Relaxed structures: Mg2YSi2

Biaxial strain was applied to Mg2YSi2 in the (001) plane. Positive strain is tensile. Indices refer to the conventional cell of the ordered crystal (P4/mmm). The atoms and the rest of the lattice relaxed, so that the only stress is the imposed one.

Mg2YSi2 (P4/mmm), relaxed in WC (GPAW):
{"group": "P4/mmm", "cell": {"a": 4.136, "c": 5.774}, "sites": [["Mg", "2e", 0, 0.5, 0.5], ["Si", "2h", 0.5, 0.5, 0.1974], ["Y", "1a", 0, 0, 0]]}

Mg2YSi2 (P4/mmm), relaxed in mBEEF (VASP):
{"group": "P4/mmm", "cell": {"a": 4.169, "c": 5.729}, "sites": [["Mg", "2e", 0, 0.5, 0.5], ["Si", "2h", 0.5, 0.5, 0.1987], ["Y", "1a", 0, 0, 0]]}

Mg2YSi2 (P4/mmm), relaxed in HSE06 (our DFT code):
{"group": "P4/mmm", "cell": {"a": 4.173, "c": 5.767}, "sites": [["Mg", "2e", 0, 0.5, 0.5], ["Si", "2h", 0.5, 0.5, 0.1982], ["Y", "1a", 0, 0, 0]]}

Mg2YSi2 (P4/mmm), relaxed in HSEsol (our DFT code):
{"group": "P4/mmm", "cell": {"a": 4.144, "c": 5.74}, "sites": [["Mg", "2e", 0, 0.5, 0.5], ["Si", "2h", 0.5, 0.5, 0.1981], ["Y", "1a", 0, 0, 0]]}

Mg2YSi2 (P4/mmm), -1.6% biaxial strain in the (001) plane, relaxed in r2SCAN (our DFT code):
{"group": "P4/mmm", "cell": {"a": 4.106, "c": 5.816}, "sites": [["Mg", "2e", 0, 0.5, 0.5], ["Si", "2h", 0.5, 0.5, 0.196], ["Y", "1a", 0, 0, 0]]}

Mg2YSi2 (P4/mmm), -1.6% biaxial strain in the (001) plane, relaxed in PBEsol (our DFT code):
{"group": "P4/mmm", "cell": {"a": 4.067, "c": 5.819}, "sites": [["Mg", "2e", 0, 0.5, 0.5], ["Si", "2h", 0.5, 0.5, 0.1959], ["Y", "1a", 0, 0, 0]]}

Mg2YSi2 (P4/mmm), -1.6% biaxial strain in the (001) plane, relaxed in WC (GPAW):
{"group": "P4/mmm", "cell": {"a": 4.07, "c": 5.822}, "sites": [["Mg", "2e", 0, 0.5, 0.5], ["Si", "2h", 0.5, 0.5, 0.1961], ["Y", "1a", 0, 0, 0]]}

Mg2YSi2 (P4/mmm), -1.6% biaxial strain in the (001) plane, relaxed in mBEEF (VASP):
{"group": "P4/mmm", "cell": {"a": 4.102, "c": 5.757}, "sites": [["Mg", "2e", 0, 0.5, 0.5], ["Si", "2h", 0.5, 0.5, 0.1974], ["Y", "1a", 0, 0, 0]]}

Mg2YSi2 (P4/mmm), -1.6% biaxial strain in the (001) plane, relaxed in HSE06 (our DFT code):
{"group": "P4/mmm", "cell": {"a": 4.106, "c": 5.793}, "sites": [["Mg", "2e", 0, 0.5, 0.5], ["Si", "2h", 0.5, 0.5, 0.197], ["Y", "1a", 0, 0, 0]]}

Mg2YSi2 (P4/mmm), -1.6% biaxial strain in the (001) plane, relaxed in HSEsol (our DFT code):
{"group": "P4/mmm", "cell": {"a": 4.077, "c": 5.767}, "sites": [["Mg", "2e", 0, 0.5, 0.5], ["Si", "2h", 0.5, 0.5, 0.1968], ["Y", "1a", 0, 0, 0]]}

Mg2YSi2 (P4/mmm), -0.8% biaxial strain in the (001) plane, relaxed in r2SCAN (our DFT code):
{"group": "P4/mmm", "cell": {"a": 4.139, "c": 5.799}, "sites": [["Mg", "2e", 0, 0.5, 0.5], ["Si", "2h", 0.5, 0.5, 0.1965], ["Y", "1a", 0, 0, 0]]}

Mg2YSi2 (P4/mmm), -0.8% biaxial strain in the (001) plane, relaxed in PBEsol (our DFT code):
{"group": "P4/mmm", "cell": {"a": 4.101, "c": 5.791}, "sites": [["Mg", "2e", 0, 0.5, 0.5], ["Si", "2h", 0.5, 0.5, 0.1966], ["Y", "1a", 0, 0, 0]]}

Mg2YSi2 (P4/mmm), -0.8% biaxial strain in the (001) plane, relaxed in WC (GPAW):
{"group": "P4/mmm", "cell": {"a": 4.103, "c": 5.795}, "sites": [["Mg", "2e", 0, 0.5, 0.5], ["Si", "2h", 0.5, 0.5, 0.1967], ["Y", "1a", 0, 0, 0]]}

Mg2YSi2 (P4/mmm), -0.8% biaxial strain in the (001) plane, relaxed in mBEEF (VASP):
{"group": "P4/mmm", "cell": {"a": 4.136, "c": 5.743}, "sites": [["Mg", "2e", 0, 0.5, 0.5], ["Si", "2h", 0.5, 0.5, 0.1981], ["Y", "1a", 0, 0, 0]]}

Mg2YSi2 (P4/mmm), -0.8% biaxial strain in the (001) plane, relaxed in HSE06 (our DFT code):
{"group": "P4/mmm", "cell": {"a": 4.139, "c": 5.779}, "sites": [["Mg", "2e", 0, 0.5, 0.5], ["Si", "2h", 0.5, 0.5, 0.1977], ["Y", "1a", 0, 0, 0]]}

Mg2YSi2 (P4/mmm), -0.8% biaxial strain in the (001) plane, relaxed in HSEsol (our DFT code):
{"group": "P4/mmm", "cell": {"a": 4.11, "c": 5.753}, "sites": [["Mg", "2e", 0, 0.5, 0.5], ["Si", "2h", 0.5, 0.5, 0.1975], ["Y", "1a", 0, 0, 0]]}

Mg2YSi2 (P4/mmm), +0.8% biaxial strain in the (001) plane, relaxed in r2SCAN (our DFT code):
{"group": "P4/mmm", "cell": {"a": 4.206, "c": 5.772}, "sites": [["Mg", "2e", 0, 0.5, 0.5], ["Si", "2h", 0.5, 0.5, 0.1977], ["Y", "1a", 0, 0, 0]]}

Mg2YSi2 (P4/mmm), +0.8% biaxial strain in the (001) plane, relaxed in PBEsol (our DFT code):
{"group": "P4/mmm", "cell": {"a": 4.167, "c": 5.753}, "sites": [["Mg", "2e", 0, 0.5, 0.5], ["Si", "2h", 0.5, 0.5, 0.1979], ["Y", "1a", 0, 0, 0]]}

Mg2YSi2 (P4/mmm), +0.8% biaxial strain in the (001) plane, relaxed in WC (GPAW):
{"group": "P4/mmm", "cell": {"a": 4.17, "c": 5.757}, "sites": [["Mg", "2e", 0, 0.5, 0.5], ["Si", "2h", 0.5, 0.5, 0.198], ["Y", "1a", 0, 0, 0]]}

Mg2YSi2 (P4/mmm), +0.8% biaxial strain in the (001) plane, relaxed in mBEEF (VASP):
{"group": "P4/mmm", "cell": {"a": 4.202, "c": 5.716}, "sites": [["Mg", "2e", 0, 0.5, 0.5], ["Si", "2h", 0.5, 0.5, 0.1992], ["Y", "1a", 0, 0, 0]]}

Mg2YSi2 (P4/mmm), +0.8% biaxial strain in the (001) plane, relaxed in HSE06 (our DFT code):
{"group": "P4/mmm", "cell": {"a": 4.206, "c": 5.756}, "sites": [["Mg", "2e", 0, 0.5, 0.5], ["Si", "2h", 0.5, 0.5, 0.1987], ["Y", "1a", 0, 0, 0]]}

Mg2YSi2 (P4/mmm), +0.8% biaxial strain in the (001) plane, relaxed in HSEsol (our DFT code):
{"group": "P4/mmm", "cell": {"a": 4.177, "c": 5.729}, "sites": [["Mg", "2e", 0, 0.5, 0.5], ["Si", "2h", 0.5, 0.5, 0.1986], ["Y", "1a", 0, 0, 0]]}

Mg2YSi2 (P4/mmm), +1.6% biaxial strain in the (001) plane, relaxed in r2SCAN (our DFT code):
{"group": "P4/mmm", "cell": {"a": 4.239, "c": 5.759}, "sites": [["Mg", "2e", 0, 0.5, 0.5], ["Si", "2h", 0.5, 0.5, 0.1982], ["Y", "1a", 0, 0, 0]]}

Mg2YSi2 (P4/mmm), +1.6% biaxial strain in the (001) plane, relaxed in PBEsol (our DFT code):
{"group": "P4/mmm", "cell": {"a": 4.2, "c": 5.738}, "sites": [["Mg", "2e", 0, 0.5, 0.5], ["Si", "2h", 0.5, 0.5, 0.1986], ["Y", "1a", 0, 0, 0]]}

Mg2YSi2 (P4/mmm), +1.6% biaxial strain in the (001) plane, relaxed in WC (GPAW):
{"group": "P4/mmm", "cell": {"a": 4.203, "c": 5.741}, "sites": [["Mg", "2e", 0, 0.5, 0.5], ["Si", "2h", 0.5, 0.5, 0.1986], ["Y", "1a", 0, 0, 0]]}

Mg2YSi2 (P4/mmm), +1.6% biaxial strain in the (001) plane, relaxed in mBEEF (VASP):
{"group": "P4/mmm", "cell": {"a": 4.236, "c": 5.704}, "sites": [["Mg", "2e", 0, 0.5, 0.5], ["Si", "2h", 0.5, 0.5, 0.1998], ["Y", "1a", 0, 0, 0]]}

Mg2YSi2 (P4/mmm), +1.6% biaxial strain in the (001) plane, relaxed in HSE06 (our DFT code):
{"group": "P4/mmm", "cell": {"a": 4.239, "c": 5.746}, "sites": [["Mg", "2e", 0, 0.5, 0.5], ["Si", "2h", 0.5, 0.5, 0.1992], ["Y", "1a", 0, 0, 0]]}

Mg2YSi2 (P4/mmm), +1.6% biaxial strain in the (001) plane, relaxed in HSEsol (our DFT code):
{"group": "P4/mmm", "cell": {"a": 4.21, "c": 5.718}, "sites": [["Mg", "2e", 0, 0.5, 0.5], ["Si", "2h", 0.5, 0.5, 0.1991], ["Y", "1a", 0, 0, 0]]}

Mg2YSi2 (P4/mmm), +1.6% biaxial strain in the (001) plane, other dimensions held, relaxed in r2SCAN (our DFT code):
{"group": "P4/mmm", "cell": {"a": 4.239, "c": 5.786}, "sites": [["Mg", "2e", 0, 0.5, 0.5], ["Si", "2h", 0.5, 0.5, 0.1977], ["Y", "1a", 0, 0, 0]]}

Mg2YSi2 (P4/mmm), +1.6% biaxial strain in the (001) plane, other dimensions held, relaxed in PBEsol (our DFT code):
{"group": "P4/mmm", "cell": {"a": 4.2, "c": 5.77}, "sites": [["Mg", "2e", 0, 0.5, 0.5], ["Si", "2h", 0.5, 0.5, 0.198], ["Y", "1a", 0, 0, 0]]}

Mg2YSi2 (P4/mmm), +1.6% biaxial strain in the (001) plane, other dimensions held, relaxed in WC (GPAW):
{"group": "P4/mmm", "cell": {"a": 4.203, "c": 5.774}, "sites": [["Mg", "2e", 0, 0.5, 0.5], ["Si", "2h", 0.5, 0.5, 0.198], ["Y", "1a", 0, 0, 0]]}

Mg2YSi2 (P4/mmm), +1.6% biaxial strain in the (001) plane, other dimensions held, relaxed in mBEEF (VASP):
{"group": "P4/mmm", "cell": {"a": 4.236, "c": 5.729}, "sites": [["Mg", "2e", 0, 0.5, 0.5], ["Si", "2h", 0.5, 0.5, 0.1994], ["Y", "1a", 0, 0, 0]]}

Mg2YSi2 (P4/mmm), +1.6% biaxial strain in the (001) plane, other dimensions held, relaxed in HSE06 (our DFT code):
{"group": "P4/mmm", "cell": {"a": 4.239, "c": 5.767}, "sites": [["Mg", "2e", 0, 0.5, 0.5], ["Si", "2h", 0.5, 0.5, 0.1988], ["Y", "1a", 0, 0, 0]]}

Mg2YSi2 (P4/mmm), +1.6% biaxial strain in the (001) plane, other dimensions held, relaxed in HSEsol (our DFT code):
{"group": "P4/mmm", "cell": {"a": 4.21, "c": 5.741}, "sites": [["Mg", "2e", 0, 0.5, 0.5], ["Si", "2h", 0.5, 0.5, 0.1987], ["Y", "1a", 0, 0, 0]]}
